Relaxed surfaces of FeInF6 (R-3)

Miller indices refer to the conventional cell with roughly a = 5.4 Å, c = 14.0 Å. A slab's termination, or an adsorbate's site, needn't be the most stable one. Unless it was free, the lattice is the bulk crystal's, which may come from another functional.

A (01-12) slab (24 F, 4 Fe and 4 In atoms), relaxed in r2SCAN+U:
32
Lattice="5.1876 0 0 0 5.5479 0 0 0 29.3173" pbc="T T F"
F 4.537 0.563 7.156
F 1.113 2.318 8.415
F 1.65 5.145 8.467
Fe 0.043 0.693 8.788
In 2.588 3.492 9.193
F 3.722 1.818 9.423
F 4.305 4.58 9.398
F 0.657 0.868 10.711
F 1.845 3.644 11.082
F 4.121 2.778 12.281
F 3.514 5.418 12.301
In 0.014 1.036 12.661
Fe 2.589 3.813 12.885
F 1.656 2.166 13.277
F 1.025 4.873 13.288
F 4.532 1.231 14.647
F 3.249 3.983 14.67
F 1.568 0.341 16.03
F 0.938 3.048 16.041
Fe 0.004 1.401 16.433
In 2.579 4.177 16.657
F 3.66 2.436 17.036
F 4.267 5.343 17.016
F 0.749 1.57 18.236
F 1.937 4.346 18.607
F 3.477 0.634 19.921
F 4.061 3.396 19.895
In 0.007 1.722 20.125
Fe 2.552 4.521 20.53
F 0.944 0.069 20.851
F 1.483 2.896 20.903
F 3.246 4.65 22.162

A (11-26) slab (36 F, 6 Fe and 6 In atoms), relaxed in r2SCAN+U:
48
Lattice="7.5954 0 0 -3.5431 8.2571 0 0 0 23.9424" pbc="T T F"
F 1.417 1.099 5.891
F -0.681 2.482 7.286
F 3.611 2.144 7.395
In 1.443 2.243 7.427
F 5.286 4.535 7.635
F 1.683 4.184 7.936
F 0.739 6.797 8.021
Fe 5.24 2.664 8.127
F 3.288 6.143 9.073
F 5.666 1.158 9.214
Fe 1.367 5.668 9.252
F 1.151 1.703 9.38
In 5.181 5.505 9.528
F -0.429 4.894 9.642
F 4.6 3.46 9.723
F -1.759 7.448 9.655
F 2.013 4.431 10.691
F 1.208 6.976 10.708
F 3.384 1.224 10.862
Fe 1.561 0.629 10.967
F 7.337 0.037 11.197
In 5.342 0.624 11.238
F 4.982 5.29 11.593
F 5.938 2.541 11.839
F 1.163 2.138 12.094
F -1.424 7.645 12.34
In 1.758 4.055 12.694
F -0.237 4.641 12.736
Fe 5.539 4.049 12.967
F 3.716 3.455 13.07
F 5.088 0.247 13.241
F 2.349 5.96 13.223
F 2.502 1.219 14.209
F -2.279 5.488 14.278
F 3.988 8.042 14.29
In -1.623 7.431 14.406
F 5.948 2.976 14.554
F 1.435 3.521 14.718
Fe 2.191 7.268 14.68
F 0.269 6.792 14.86
Fe 1.862 2.015 15.805
F 2.82 6.137 15.909
F 5.418 0.493 15.995
F 1.816 0.144 16.298
In 5.659 2.434 16.507
F 3.491 2.535 16.536
F 0.188 2.197 16.646
F 5.685 3.568 18.051

A (2-1-13) slab (60 F, 10 Fe and 10 In atoms), relaxed in r2SCAN+U:
80
Lattice="8.9852 0 0 -2.9951 10.6838 0 0 0 25.7237" pbc="T T F"
F 5.171 9.799 6.263
F 6.709 1.535 7.244
F 5.301 7.142 7.199
F 1.994 9.884 7.514
F 6.107 4.423 7.801
In 4.156 10.22 7.833
F 3.708 3.186 8.015
In 5.65 2.584 8.633
Fe 5.831 6.179 8.57
F 8.77 0.129 9.109
F -1.296 5.971 9.056
F 3.406 8.824 9.223
F 1.584 5.242 9.347
F 5.766 0.599 9.432
F 4.317 5.389 9.448
Fe 1.597 9.596 9.369
F -0.024 10.662 9.355
F 0.652 7.948 9.502
F 1.658 2.553 9.663
Fe 2.974 3.95 9.664
F 5.828 7.647 9.838
F 7.267 2.895 9.913
F 4.443 2.834 10.326
In 1.3 0.66 10.438
In 0.135 6.191 10.532
F -1.741 9.482 11.328
F 1.759 9.697 11.283
F -0.131 4.352 11.46
F 2.887 4.429 11.537
F -0.106 1.558 11.681
F -1.454 6.875 11.714
Fe 5.988 8.056 11.721
F 4.621 9.427 11.664
Fe 7.558 2.959 11.843
F 6.125 4.268 11.9
F 2.617 1.207 11.997
F 6.286 1.52 12.134
F 4.694 6.673 12.053
F 1.354 6.793 12.083
In 3.086 10.26 12.795
In 4.4 4.811 12.932
F 4.195 2.867 13.594
F 6.131 8.278 13.644
F 7.864 3.18 13.729
F 2.792 8.399 13.674
F 4.356 0.119 13.828
Fe 2.923 1.428 13.884
F 1.602 2.83 14.045
Fe 1.498 7.016 14.007
F -0.045 8.196 14.014
F 2.865 5.644 14.064
F 4.599 10.642 14.19
F 1.626 0.035 14.267
F 5.727 5.374 14.444
F 0.242 5.59 14.4
In -1.635 8.88 15.195
In 0.196 3.727 15.289
F 6.038 1.554 15.4
F 3.213 1.493 15.814
F 1.658 7.424 15.89
Fe 7.507 0.437 16.063
F -0.162 1.834 16.064
F 6.834 7.123 16.225
F 4.715 3.789 16.295
F 3.168 9.683 16.279
F 7.51 4.409 16.372
Fe 5.89 5.475 16.358
F 5.901 9.829 16.38
F 4.081 6.247 16.504
F 1.711 4.257 16.618
F -0.204 9.101 16.671
In 4.83 1.803 17.094
Fe 1.654 8.893 17.158
F 6.772 1.203 17.712
In 3.331 4.851 17.892
F 1.378 10.649 17.927
F 5.493 5.187 18.212
F 3.772 2.852 18.483
F 2.184 7.931 18.53
F 2.319 5.273 19.464
